Relaxed structures: CaIrPtSi2

Superlattices of CaIrPtSi2 and CaIrPtGe2 were built with (100) interfaces. Each has n planes of Si and then n of Ge, and n was varied. Indices refer to the conventional cell of the ordered crystal (P4/nmm). Each stands free: its atoms and lattice relaxed, so the two kinds of layer share one in-plane lattice. The two pure crystals are given unstrained, in the same structure.

CaIrPtSi2 (P4/nmm), relaxed in PBEsol:
{"group": "P4/nmm", "origin": 2, "cell": {"a": 4.096, "c": 10.001}, "sites": [["Ca", "2c", 0.25, 0.25, 0.7515], ["Ir", "2a", 0.25, 0.75, 0], ["Pt", "2c", 0.25, 0.25, 0.3699], ["Si", "2b", 0.25, 0.75, 0.5], ["Si", "2c", 0.25, 0.25, 0.1254]]}

CaIrPtSi2 (P4/nmm), relaxed in HSE06:
{"group": "P4/nmm", "origin": 2, "cell": {"a": 4.104, "c": 10.051}, "sites": [["Ca", "2c", 0.25, 0.25, 0.7512], ["Ir", "2a", 0.25, 0.75, 0], ["Pt", "2c", 0.25, 0.25, 0.3704], ["Si", "2b", 0.25, 0.75, 0.5], ["Si", "2c", 0.25, 0.25, 0.1234]]}

CaIrPtSi2 (P4/nmm), relaxed in HSE12s:
{"group": "P4/nmm", "origin": 2, "cell": {"a": 4.097, "c": 10.034}, "sites": [["Ca", "2c", 0.25, 0.25, 0.7515], ["Ir", "2a", 0.25, 0.75, 0], ["Pt", "2c", 0.25, 0.25, 0.3704], ["Si", "2b", 0.25, 0.75, 0.5], ["Si", "2c", 0.25, 0.25, 0.1228]]}

CaIrPtSiGe (Pmm2), 1 + 1 superlattice, relaxed in PBEsol:
{"group": "Pmm2", "cell": {"a": 4.126, "b": 4.131, "c": 10.213}, "sites": [["Ca", "1b", 0, 0.5, 0.247], ["Ca", "1c", 0.5, 0, 0.7547], ["Ge", "1a", 0, 0, 0.4973], ["Ge", "1b", 0, 0.5, 0.873], ["Ir", "1a", 0, 0, 0.0065], ["Ir", "1d", 0.5, 0.5, 0.0066], ["Pt", "1b", 0, 0.5, 0.6281], ["Pt", "1c", 0.5, 0, 0.3638], ["Si", "1c", 0.5, 0, 0.1257], ["Si", "1d", 0.5, 0.5, 0.4974]]}

CaIrPtSiGe (Pmm2), 1 + 1 superlattice, relaxed in HSE06:
{"group": "Pmm2", "cell": {"a": 4.137, "b": 4.14, "c": 10.262}, "sites": [["Ca", "1b", 0, 0.5, 0.2472], ["Ca", "1c", 0.5, 0, 0.7543], ["Ge", "1a", 0, 0, 0.4973], ["Ge", "1b", 0, 0.5, 0.8749], ["Ir", "1a", 0, 0, 0.0066], ["Ir", "1d", 0.5, 0.5, 0.0067], ["Pt", "1b", 0, 0.5, 0.6276], ["Pt", "1c", 0.5, 0, 0.3642], ["Si", "1c", 0.5, 0, 0.1236], ["Si", "1d", 0.5, 0.5, 0.4975]]}

CaIrPtSiGe (Pmm2), 1 + 1 superlattice, relaxed in HSE12s:
{"group": "Pmm2", "cell": {"a": 4.13, "b": 4.134, "c": 10.244}, "sites": [["Ca", "1b", 0, 0.5, 0.2469], ["Ca", "1c", 0.5, 0, 0.7547], ["Ge", "1a", 0, 0, 0.4973], ["Ge", "1b", 0, 0.5, 0.8755], ["Ir", "1a", 0, 0, 0.0066], ["Ir", "1d", 0.5, 0.5, 0.0067], ["Pt", "1b", 0, 0.5, 0.6277], ["Pt", "1c", 0.5, 0, 0.3642], ["Si", "1c", 0.5, 0, 0.123], ["Si", "1d", 0.5, 0.5, 0.4975]]}

CaIrPtSiGe (P21/m), 2 + 2 superlattice, relaxed in PBEsol:
{"group": "P2_1/m", "cell": {"a": 8.251, "b": 4.133, "c": 10.202, "beta": 90.11}, "sites": [["Ca", "2e", 0.1256, 0.25, 0.2431], ["Ca", "2e", 0.3728, 0.75, 0.7524], ["Ge", "2e", 0.3684, 0.25, 0.5101], ["Ge", "2e", 0.3769, 0.75, 0.132], ["Ir", "2e", 0.123, 0.75, 0.9994], ["Ir", "2e", 0.3726, 0.25, 0.9991], ["Pt", "2e", 0.1121, 0.25, 0.6401], ["Pt", "2e", 0.3605, 0.75, 0.3768], ["Si", "2e", 0.1159, 0.75, 0.5088], ["Si", "2e", 0.1258, 0.25, 0.879]]}

CaIrPtSiGe (P21/m), 2 + 2 superlattice, relaxed in HSE06:
{"group": "P2_1/m", "cell": {"a": 8.275, "b": 4.144, "c": 10.245, "beta": 90.1}, "sites": [["Ca", "2e", 0.1255, 0.25, 0.2433], ["Ca", "2e", 0.3725, 0.75, 0.752], ["Ge", "2e", 0.3677, 0.25, 0.5101], ["Ge", "2e", 0.3774, 0.75, 0.1305], ["Ir", "2e", 0.1227, 0.75, 0.9999], ["Ir", "2e", 0.3725, 0.25, 0.9996], ["Pt", "2e", 0.1119, 0.25, 0.6401], ["Pt", "2e", 0.3606, 0.75, 0.3777], ["Si", "2e", 0.1154, 0.75, 0.5085], ["Si", "2e", 0.1264, 0.25, 0.8813]]}

CaIrPtSiGe (P21/m), 2 + 2 superlattice, relaxed in HSE12s:
{"group": "P2_1/m", "cell": {"a": 8.262, "b": 4.138, "c": 10.228, "beta": 90.09}, "sites": [["Ca", "2e", 0.1253, 0.25, 0.2431], ["Ca", "2e", 0.3725, 0.75, 0.7524], ["Ge", "2e", 0.3677, 0.25, 0.5098], ["Ge", "2e", 0.3773, 0.75, 0.1298], ["Ir", "2e", 0.1227, 0.75, 0.9999], ["Ir", "2e", 0.3724, 0.25, 0.9996], ["Pt", "2e", 0.1121, 0.25, 0.64], ["Pt", "2e", 0.3608, 0.75, 0.3775], ["Si", "2e", 0.1154, 0.75, 0.5082], ["Si", "2e", 0.1264, 0.25, 0.8819]]}

CaIrPtGe2 (P4/nmm), relaxed in PBEsol:
{"group": "P4/nmm", "origin": 2, "cell": {"a": 4.157, "c": 10.448}, "sites": [["Ca", "2c", 0.25, 0.25, 0.7566], ["Ge", "2b", 0.25, 0.75, 0.5], ["Ge", "2c", 0.25, 0.25, 0.1271], ["Ir", "2a", 0.25, 0.75, 0], ["Pt", "2c", 0.25, 0.25, 0.3647]]}

CaIrPtGe2 (P4/nmm), relaxed in HSE06:
{"group": "P4/nmm", "origin": 2, "cell": {"a": 4.172, "c": 10.483}, "sites": [["Ca", "2c", 0.25, 0.25, 0.7562], ["Ge", "2b", 0.25, 0.75, 0.5], ["Ge", "2c", 0.25, 0.25, 0.1251], ["Ir", "2a", 0.25, 0.75, 0], ["Pt", "2c", 0.25, 0.25, 0.3652]]}

CaIrPtGe2 (P4/nmm), relaxed in HSE12s:
{"group": "P4/nmm", "origin": 2, "cell": {"a": 4.166, "c": 10.463}, "sites": [["Ca", "2c", 0.25, 0.25, 0.7566], ["Ge", "2b", 0.25, 0.75, 0.5], ["Ge", "2c", 0.25, 0.25, 0.1246], ["Ir", "2a", 0.25, 0.75, 0], ["Pt", "2c", 0.25, 0.25, 0.3651]]}
